Relaxed structures from a DFT study of these cases:
- HfCl4 adsorbed on a full inhibitor layer of HCOOH (bound by HCOOH → CHO2* + ½ H2; 7.6 per nm²) on bare Ru(0001)
- the reaction [CHO2]* + HfCl4 → Cl* + [CHO2]HfCl3* at a full inhibitor layer of HCOOH (bound by HCOOH → CHO2* + ½ H2; 7.6 per nm²) on bare Ru(0001)
- the reaction HfCl4 → HfCl3* + Cl* at a full inhibitor layer of HCOOH (bound by HCOOH → CHO2* + ½ H2; 7.6 per nm²) on bare Ru(0001)
- HfCl4 adsorbed on a full inhibitor layer of HCOOH (bound by HCOOH → CHO2* + ½ H2; 7.6 per nm²), less one molecule per cell, on bare Ru(0001)
- the reaction [CHO2]* + HfCl4 → Cl* + [CHO2]HfCl3* at a full inhibitor layer of HCOOH (bound by HCOOH → CHO2* + ½ H2; 7.6 per nm²), less one molecule per cell, on bare Ru(0001)
- the reaction HfCl4 → HfCl3* + Cl* at a full inhibitor layer of HCOOH (bound by HCOOH → CHO2* + ½ H2; 7.6 per nm²), less one molecule per cell, on bare Ru(0001)

They can include metastable forms and reference structures, such as a clean host or a free molecule. Learned potentials proposed many of the starting structures, and made any amorphous part.

A slab (C11Cl4H11HfO22Ru100), relaxed in r2SCAN+rVV10 with the first 50 atoms held:
149
Lattice="13.485 0 0 -6.7425 11.6784 0 0 0 25" pbc="T T F"
Ru 0 1.557 6
Ru 2.697 1.557 6
Ru 5.394 1.557 6
Ru 8.091 1.557 6
Ru 10.788 1.557 6
Ru -1.349 3.893 6
Ru 1.348 3.893 6
Ru 4.045 3.893 6
Ru 6.742 3.893 6
Ru 9.439 3.893 6
Ru -2.697 6.229 6
Ru 0 6.229 6
Ru 2.697 6.229 6
Ru 5.394 6.229 6
Ru 8.091 6.229 6
Ru -4.046 8.564 6
Ru -1.349 8.564 6
Ru 1.348 8.564 6
Ru 4.045 8.564 6
Ru 6.742 8.564 6
Ru -5.394 10.9 6
Ru -2.697 10.9 6
Ru 0 10.9 6
Ru 2.697 10.9 6
Ru 5.394 10.9 6
Ru 1.348 0.779 8.126
Ru 4.045 0.779 8.126
Ru 6.742 0.779 8.126
Ru 9.439 0.779 8.126
Ru 12.136 0.779 8.126
Ru 0 3.114 8.126
Ru 2.697 3.114 8.126
Ru 5.394 3.114 8.126
Ru 8.091 3.114 8.126
Ru 10.788 3.114 8.126
Ru -1.349 5.45 8.126
Ru 1.348 5.45 8.126
Ru 4.045 5.45 8.126
Ru 6.742 5.45 8.126
Ru 9.439 5.45 8.126
Ru -2.697 7.786 8.126
Ru 0 7.786 8.126
Ru 2.697 7.786 8.126
Ru 5.394 7.786 8.126
Ru 8.091 7.786 8.126
Ru -4.046 10.121 8.126
Ru -1.349 10.121 8.126
Ru 1.348 10.121 8.126
Ru 4.045 10.121 8.126
Ru 6.742 10.121 8.126
Ru 0.023 1.564 10.237
Ru 5.384 1.56 10.249
Ru 8.083 1.571 10.24
Ru 10.77 1.564 10.221
Ru 5.402 6.229 10.25
Ru 1.346 8.566 10.249
Ru 6.749 8.56 10.246
Ru 0 10.897 10.247
Ru 2.696 10.902 10.246
Ru 5.397 10.877 10.233
Ru 2.698 1.56 10.256
Ru -1.347 3.9 10.271
Ru 1.352 3.893 10.279
Ru 4.042 3.888 10.256
Ru 6.737 3.895 10.259
Ru 9.438 3.898 10.262
Ru -2.684 6.217 10.28
Ru 0.001 6.216 10.272
Ru 2.696 6.232 10.261
Ru 8.105 6.221 10.27
Ru -4.042 8.562 10.26
Ru -1.354 8.563 10.255
Ru 4.04 8.571 10.252
Ru -5.394 10.9 10.257
Ru -2.705 10.899 10.253
Ru 6.729 0.78 12.241
Ru 12.134 0.79 12.196
Ru 1.35 0.746 12.304
Ru 4.051 0.771 12.27
Ru 9.408 0.786 12.273
Ru -0.009 3.098 12.303
Ru 2.683 3.076 12.33
Ru 5.403 3.09 12.303
Ru 8.068 3.114 12.309
Ru 10.798 3.074 12.279
Ru 4.058 5.437 12.28
Ru 9.485 5.42 12.329
Ru 1.402 5.457 12.314
Ru 6.744 5.479 12.3
Ru -2.707 7.799 12.307
Ru -0.005 7.764 12.281
Ru 2.71 7.827 12.295
Ru 5.358 7.82 12.282
Ru 8.069 7.77 12.295
Ru -4.028 10.104 12.301
Ru 1.322 10.13 12.283
Ru 6.744 10.13 12.291
Ru -1.328 10.154 12.287
Ru 4.034 10.187 12.293
Ru -1.305 5.446 12.364
Cl 11.945 2.036 14.164
O 9.385 0.685 14.345
O 3.986 5.392 14.332
O 7.88 7.648 14.349
O -0.052 7.7 14.336
O 5.149 7.989 14.335
O 1.212 0.543 14.377
O 2.697 2.807 14.404
O 5.606 2.935 14.372
O 7.855 3.046 14.384
O 9.451 5.391 14.396
O 1.749 5.562 14.357
O 6.757 5.698 14.361
O -2.801 7.975 14.377
O 2.905 8.02 14.362
O -3.899 9.936 14.367
O 1.102 10.194 14.357
O 6.77 10.315 14.355
O -1.134 10.38 14.369
O 3.968 10.55 14.362
O -0.931 5.656 14.671
C 6.727 2.996 14.939
C 2.874 5.482 14.91
C 7.284 6.697 14.912
C 4.036 8.074 14.909
C -3.352 8.957 14.936
C -0.008 10.278 14.928
C -6.136 11.264 14.931
C 3.302 11.459 14.919
O 0.653 3.334 15.143
C -0.444 6.777 15.063
C 1.819 2.868 15.295
C 9.751 4.796 15.441
O 10.702 3.974 15.583
H 6.721 2.986 16.037
H 2.877 5.489 16.006
H 7.225 6.74 16.008
H 4.054 8.181 16.001
H -3.351 8.96 16.033
H -0.002 10.283 16.026
H -6.171 11.278 16.028
H 3.313 11.478 16.017
H -0.369 6.936 16.145
H 2.112 2.523 16.293
H 9.148 5.014 16.333
Hf -0.884 4.142 16.422
Cl -1.123 2.086 17.554
Cl 1.047 4.933 17.656
Cl -2.053 5.726 17.84

A slab (C11H11O22Ru100), relaxed in r2SCAN+rVV10 with the first 50 atoms held:
144
Lattice="13.485 0 0 -6.7425 11.6784 0 0 0 25" pbc="T T F"
Ru 0 1.557 6
Ru 2.697 1.557 6
Ru 5.394 1.557 6
Ru 8.091 1.557 6
Ru 10.788 1.557 6
Ru -1.349 3.893 6
Ru 1.348 3.893 6
Ru 4.045 3.893 6
Ru 6.742 3.893 6
Ru 9.439 3.893 6
Ru -2.697 6.229 6
Ru 0 6.229 6
Ru 2.697 6.229 6
Ru 5.394 6.229 6
Ru 8.091 6.229 6
Ru -4.046 8.564 6
Ru -1.349 8.564 6
Ru 1.348 8.564 6
Ru 4.045 8.564 6
Ru 6.742 8.564 6
Ru -5.394 10.9 6
Ru -2.697 10.9 6
Ru 0 10.9 6
Ru 2.697 10.9 6
Ru 5.394 10.9 6
Ru 1.348 0.779 8.126
Ru 4.045 0.779 8.126
Ru 6.742 0.779 8.126
Ru 9.439 0.779 8.126
Ru 12.136 0.779 8.126
Ru 0 3.114 8.126
Ru 2.697 3.114 8.126
Ru 5.394 3.114 8.126
Ru 8.091 3.114 8.126
Ru 10.788 3.114 8.126
Ru -1.349 5.45 8.126
Ru 1.348 5.45 8.126
Ru 4.045 5.45 8.126
Ru 6.742 5.45 8.126
Ru 9.439 5.45 8.126
Ru -2.697 7.786 8.126
Ru 0 7.786 8.126
Ru 2.697 7.786 8.126
Ru 5.394 7.786 8.126
Ru 8.091 7.786 8.126
Ru -4.046 10.121 8.126
Ru -1.349 10.121 8.126
Ru 1.348 10.121 8.126
Ru 4.045 10.121 8.126
Ru 6.742 10.121 8.126
Ru 5.384 1.557 10.247
Ru 8.089 1.566 10.243
Ru 10.786 1.563 10.242
Ru 6.744 8.561 10.25
Ru 5.396 10.896 10.248
Ru 0.009 1.566 10.253
Ru 2.698 1.553 10.251
Ru -1.349 3.89 10.257
Ru 1.348 3.893 10.268
Ru 4.044 3.89 10.254
Ru 6.736 3.893 10.26
Ru 9.439 3.889 10.263
Ru -2.694 6.224 10.26
Ru 0.006 6.226 10.261
Ru 2.7 6.234 10.263
Ru 5.396 6.226 10.255
Ru 8.094 6.224 10.261
Ru -4.046 8.563 10.258
Ru -1.35 8.564 10.259
Ru 1.348 8.57 10.254
Ru 4.043 8.574 10.257
Ru -5.395 10.894 10.254
Ru -2.703 10.897 10.253
Ru 0.002 10.896 10.251
Ru 2.696 10.904 10.252
Ru 6.73 0.777 12.242
Ru 12.143 0.798 12.244
Ru 1.34 0.729 12.299
Ru 4.054 0.767 12.269
Ru 9.439 0.793 12.286
Ru 0.016 3.106 12.31
Ru 2.682 3.068 12.305
Ru 5.391 3.087 12.301
Ru 8.053 3.101 12.305
Ru 10.791 3.116 12.304
Ru 4.043 5.429 12.294
Ru 9.465 5.422 12.307
Ru -1.311 5.464 12.301
Ru 1.396 5.461 12.304
Ru 6.746 5.466 12.3
Ru -2.714 7.797 12.299
Ru 0.002 7.769 12.296
Ru 2.712 7.822 12.3
Ru 5.36 7.806 12.29
Ru 8.071 7.757 12.296
Ru -4.025 10.102 12.297
Ru 1.328 10.139 12.294
Ru 6.742 10.12 12.289
Ru -1.324 10.15 12.295
Ru 4.045 10.183 12.294
O 1.198 0.478 14.377
O 9.53 0.73 14.364
O 2.459 2.879 14.372
O 5.548 2.947 14.376
O 0.204 3.024 14.376
O 7.801 2.979 14.383
O 10.728 3.268 14.361
O 9.592 5.213 14.377
O 3.908 5.357 14.366
O 1.661 5.485 14.382
O -1.142 5.645 14.365
O 6.802 5.637 14.367
O -0.069 7.623 14.365
O 7.938 7.578 14.361
O 5.156 7.931 14.35
O -2.811 7.969 14.373
O 2.907 7.992 14.373
O -3.894 9.938 14.368
O 1.131 10.207 14.375
O 6.781 10.235 14.363
O -1.113 10.337 14.385
O 4.041 10.543 14.373
C 1.325 2.887 14.924
C 6.673 2.966 14.937
C 10.173 4.241 14.926
C 2.789 5.401 14.929
C -0.612 6.636 14.922
C 7.359 6.616 14.922
C 4.041 8.02 14.916
C -3.351 8.955 14.929
C 0.014 10.251 14.94
C -6.114 11.181 14.93
C 3.414 11.481 14.928
H 1.321 2.789 16.018
H 6.668 2.948 16.035
H 10.195 4.242 16.023
H 2.796 5.369 16.028
H -0.619 6.638 16.02
H 7.341 6.632 16.019
H 4.058 8.114 16.01
H -3.348 8.961 16.027
H 0.018 10.237 16.039
H -6.105 11.17 16.029
H 3.43 11.496 16.026

A slab (C11Cl4H11HfO22Ru100), relaxed in r2SCAN+rVV10 with the first 50 atoms held:
149
Lattice="13.485 0 0 -6.7425 11.6784 0 0 0 25" pbc="T T F"
Ru 0 1.557 6
Ru 2.697 1.557 6
Ru 5.394 1.557 6
Ru 8.091 1.557 6
Ru 10.788 1.557 6
Ru -1.349 3.893 6
Ru 1.348 3.893 6
Ru 4.045 3.893 6
Ru 6.742 3.893 6
Ru 9.439 3.893 6
Ru -2.697 6.229 6
Ru 0 6.229 6
Ru 2.697 6.229 6
Ru 5.394 6.229 6
Ru 8.091 6.229 6
Ru -4.046 8.564 6
Ru -1.349 8.564 6
Ru 1.348 8.564 6
Ru 4.045 8.564 6
Ru 6.742 8.564 6
Ru -5.394 10.9 6
Ru -2.697 10.9 6
Ru 0 10.9 6
Ru 2.697 10.9 6
Ru 5.394 10.9 6
Ru 1.348 0.779 8.126
Ru 4.045 0.779 8.126
Ru 6.742 0.779 8.126
Ru 9.439 0.779 8.126
Ru 12.136 0.779 8.126
Ru 0 3.114 8.126
Ru 2.697 3.114 8.126
Ru 5.394 3.114 8.126
Ru 8.091 3.114 8.126
Ru 10.788 3.114 8.126
Ru -1.349 5.45 8.126
Ru 1.348 5.45 8.126
Ru 4.045 5.45 8.126
Ru 6.742 5.45 8.126
Ru 9.439 5.45 8.126
Ru -2.697 7.786 8.126
Ru 0 7.786 8.126
Ru 2.697 7.786 8.126
Ru 5.394 7.786 8.126
Ru 8.091 7.786 8.126
Ru -4.046 10.121 8.126
Ru -1.349 10.121 8.126
Ru 1.348 10.121 8.126
Ru 4.045 10.121 8.126
Ru 6.742 10.121 8.126
Ru 0.008 1.556 10.248
Ru -1.349 3.89 10.248
Ru 0.001 6.236 10.248
Ru 1.351 8.57 10.247
Ru -2.704 10.903 10.247
Ru 2.698 1.569 10.255
Ru 5.396 1.562 10.259
Ru 8.095 1.559 10.253
Ru 10.795 1.563 10.252
Ru 1.354 3.893 10.253
Ru 4.05 3.887 10.275
Ru 6.736 3.889 10.258
Ru 9.441 3.892 10.258
Ru -2.694 6.226 10.254
Ru 2.703 6.223 10.255
Ru 5.388 6.221 10.26
Ru 8.089 6.225 10.254
Ru -4.047 8.558 10.252
Ru -1.344 8.568 10.262
Ru 4.037 8.563 10.254
Ru 6.738 8.56 10.252
Ru -5.39 10.899 10.253
Ru 0.001 10.895 10.259
Ru 2.691 10.905 10.255
Ru 5.393 10.898 10.252
Ru 1.351 5.449 12.245
Ru 1.363 0.747 12.287
Ru 4.058 0.757 12.283
Ru 6.801 0.754 12.295
Ru 9.489 0.8 12.295
Ru 12.134 0.79 12.282
Ru 0.027 3.116 12.282
Ru 2.685 3.114 12.318
Ru 5.401 3.105 12.325
Ru 8.064 3.124 12.292
Ru 10.793 3.15 12.292
Ru 4.029 5.444 12.314
Ru 9.463 5.436 12.296
Ru -1.302 5.469 12.289
Ru 6.738 5.465 12.286
Ru 2.68 7.748 12.285
Ru -2.702 7.793 12.292
Ru 0.005 7.786 12.292
Ru 5.369 7.812 12.292
Ru 8.066 7.752 12.288
Ru -4.051 10.059 12.294
Ru 1.343 10.119 12.298
Ru 4.042 10.103 12.287
Ru 6.757 10.14 12.286
Ru -1.388 10.168 12.304
O 12 0.861 14.347
O 6.751 5.631 14.348
O 7.94 7.528 14.347
Cl -2.128 11.492 14.348
O 1.343 0.522 14.357
O 7.163 0.603 14.37
O 9.758 0.83 14.361
O 0.198 3.054 14.363
O 7.848 3.111 14.372
O 10.758 3.369 14.355
O 9.603 5.293 14.369
O -1.014 5.613 14.363
O 2.649 7.48 14.369
O -0.04 7.64 14.362
O -2.772 7.899 14.367
O 5.291 8.04 14.377
O -4.109 9.692 14.363
O 4.127 9.957 14.361
O 1.265 10.203 14.36
O 6.851 10.326 14.357
O 2.438 3.105 14.534
O 3.774 5.54 14.54
O 5.602 3.14 14.553
C 10.882 0.846 14.917
C 10.209 4.343 14.924
C -0.543 6.639 14.925
C 7.344 6.584 14.915
C -3.473 8.779 14.93
C 4.768 9.045 14.928
C -6.018 11.261 14.921
C 0.882 11.258 14.927
C 1.233 2.888 15.002
C 6.814 3.041 15.031
C 3.245 6.624 15.024
Hf 3.996 3.793 15.9
H 10.889 0.851 16.014
H 1.17 2.587 16.047
H 10.255 4.362 16.02
H -0.549 6.641 16.023
H 7.333 6.583 16.01
H -3.507 8.752 16.026
H 4.847 9.099 16.021
H -6.013 11.262 16.018
H 0.936 11.27 16.023
H 6.889 2.905 16.112
H 3.325 6.758 16.104
Cl 4.038 1.742 17.041
Cl 2.173 4.707 17.2
Cl 5.532 4.972 17.281
